Relaxed crystal structures

YCuF4 (I41/a), relaxed in r2SCAN:
{"group": "I4_1/a", "origin": 2, "cell": {"a": 5.486, "c": 10.476}, "sites": [["Cu", "4a", 0, 0.25, 0.125], ["Y", "4b", 0, 0.25, 0.625], ["F", "16f", 0.1669, 0.9431, 0.2011]]}

YAgF4 (P3), relaxed in r2SCAN:
{"group": "P3", "cell": {"a": 6.168, "c": 7.03}, "sites": [["Y", "1b", "1/3", "2/3", 0.25], ["Y", "1b", "1/3", "2/3", 0.7498], ["Y", "1c", "2/3", "1/3", -0.0071], ["Ag", "1c", "2/3", "1/3", 0.4995], ["Ag", "1a", 0, 0, 0.1965], ["Ag", "1a", 0, 0, 0.6208], ["F", "3d", 0.4048, 0.3326, 0.2259], ["F", "3d", 0.3955, 0.3276, 0.7705], ["F", "3d", 0.5994, 0.6909, -0.0003], ["F", "3d", 0.5932, 0.7092, 0.4977]]}

NaAg2Y3F12 (P3), relaxed in r2SCAN:
{"group": "P3", "cell": {"a": 6.07, "c": 7.071}, "sites": [["Y", "1b", "1/3", "2/3", 0.25], ["Y", "1b", "1/3", "2/3", 0.7505], ["Y", "1c", "2/3", "1/3", 0.9988], ["Ag", "1c", "2/3", "1/3", 0.4978], ["Na", "1a", 0, 0, 0.0418], ["Ag", "1a", 0, 0, 0.5367], ["F", "3d", 0.3723, 0.3046, 0.221], ["F", "3d", 0.3757, 0.3082, 0.7767], ["F", "3d", 0.5936, 0.6803, 0.0001], ["F", "3d", 0.583, 0.6869, 0.4993]]}

KAgY2F8 (P21/m), relaxed in r2SCAN:
{"group": "P2_1/m", "cell": {"a": 5.979, "b": 3.558, "c": 15.139, "beta": 90.35}, "sites": [["Ag", "2e", 0.2229, 0.25, 0.2021], ["K", "2e", 0.7234, 0.25, 0.2961], ["Y", "2e", 0.2516, 0.25, 0.9399], ["Y", "2e", 0.7515, 0.25, 0.5614], ["F", "2e", 0.0082, 0.25, 0.0597], ["F", "2e", 0.5055, 0.25, 0.4415], ["F", "2e", 0.0796, 0.25, 0.8096], ["F", "2e", 0.5997, 0.25, 0.6949], ["F", "2e", 0.1064, 0.25, 0.3658], ["F", "2e", 0.5979, 0.25, 0.134], ["F", "2e", 0.1362, 0.25, 0.5366], ["F", "2e", 0.6371, 0.25, 0.9657]]}

Na3AgY4CdF18 (P3), relaxed in r2SCAN:
{"group": "P3", "cell": {"a": 5.981, "c": 10.639}, "sites": [["Y", "1b", "1/3", "2/3", 0.168], ["Y", "1b", "1/3", "2/3", 0.4977], ["Y", "1b", "1/3", "2/3", 0.8302], ["Y", "1c", "2/3", "1/3", -0.0058], ["Ag", "1c", "2/3", "1/3", 0.3345], ["Cd", "1c", "2/3", "1/3", 0.6528], ["Na", "1a", 0, 0, 0.0474], ["Na", "1a", 0, 0, 0.3884], ["Na", "1a", 0, 0, 0.6941], ["F", "3d", 0.3757, 0.3063, 0.1426], ["F", "3d", 0.3521, 0.2977, 0.5116], ["F", "3d", 0.3822, 0.3024, 0.8366], ["F", "3d", 0.5976, 0.6838, -0.0068], ["F", "3d", 0.5983, 0.703, 0.3285], ["F", "3d", 0.5916, 0.6781, 0.6714]]}

YAgZnF6 (P3), relaxed in r2SCAN:
{"group": "P3", "cell": {"a": 5.724, "c": 3.78}, "sites": [["Y", "1b", "1/3", "2/3", 0], ["Ag", "1c", "2/3", "1/3", 0.5323], ["Zn", "1a", 0, 0, 0.3156], ["F", "3d", 0.3253, 0.2723, 0.022], ["F", "3d", 0.6169, 0.7208, 0.5052]]}

LaY2Ag3F12 (P3), relaxed in r2SCAN:
{"group": "P3", "cell": {"a": 6.259, "c": 7.13}, "sites": [["Y", "1b", "1/3", "2/3", 0.25], ["Y", "1b", "1/3", "2/3", 0.7413], ["La", "1c", "2/3", "1/3", 0.9858], ["Ag", "1c", "2/3", "1/3", 0.4948], ["Ag", "1a", 0, 0, 0.148], ["Ag", "1a", 0, 0, 0.5641], ["F", "3d", 0.3904, 0.331, 0.2323], ["F", "3d", 0.3799, 0.3265, 0.7543], ["F", "3d", 0.5905, 0.691, -0.0038], ["F", "3d", 0.5868, 0.698, 0.4935]]}

LaY2Ag3F12 (P-6), relaxed in r2SCAN:
{"group": "P-6", "cell": {"a": 6.263, "c": 7.128}, "sites": [["Y", "2h", "1/3", "2/3", 0.2535], ["La", "1e", "2/3", "1/3", 0], ["Ag", "1f", "2/3", "1/3", 0.5], ["Ag", "2g", 0, 0, 0.3012], ["F", "6l", 0.3929, 0.3348, 0.2411], ["F", "3j", 0.5927, 0.6935, 0], ["F", "3k", 0.5949, 0.7104, 0.5]]}

YAgF4 (Pnma), relaxed in r2SCAN:
{"group": "Pnma", "cell": {"a": 5.825, "b": 3.56, "c": 15.076}, "sites": [["Ag", "4c", 0.2207, 0.25, 0.2065], ["Y", "4c", 0.2521, 0.25, 0.938], ["F", "4c", 0.0112, 0.25, 0.0611], ["F", "4c", 0.0866, 0.25, 0.8053], ["F", "4c", 0.0949, 0.25, 0.364], ["F", "4c", 0.1392, 0.25, 0.5335]]}

YAgF4 (Cm), relaxed in r2SCAN:
{"group": "Cm", "cell": {"a": 12.226, "b": 7.056, "c": 6.185, "beta": 120.1}, "sites": [["Ag", "2a", 0, 0, 0], ["Ag", "2a", 0.1596, 0, 0.6774], ["Ag", "2a", 0.4804, 0, 0.0065], ["Y", "2a", 0.6594, 0, 0.6796], ["Y", "4b", 0.3242, 0.2509, 0.343], ["F", "2a", 0.2014, 0, 0.3321], ["F", "2a", 0.3255, 0, 0.1133], ["F", "2a", 0.4441, 0, 0.6047], ["F", "2a", 0.6957, 0, 0.3311], ["F", "2a", 0.8368, 0, 0.102], ["F", "2a", 0.9411, 0, 0.576], ["F", "4b", 0.0258, 0.2799, 0.3958], ["F", "4b", 0.1486, 0.2793, 0.9435], ["F", "4b", 0.3027, 0.2776, 0.698]]}
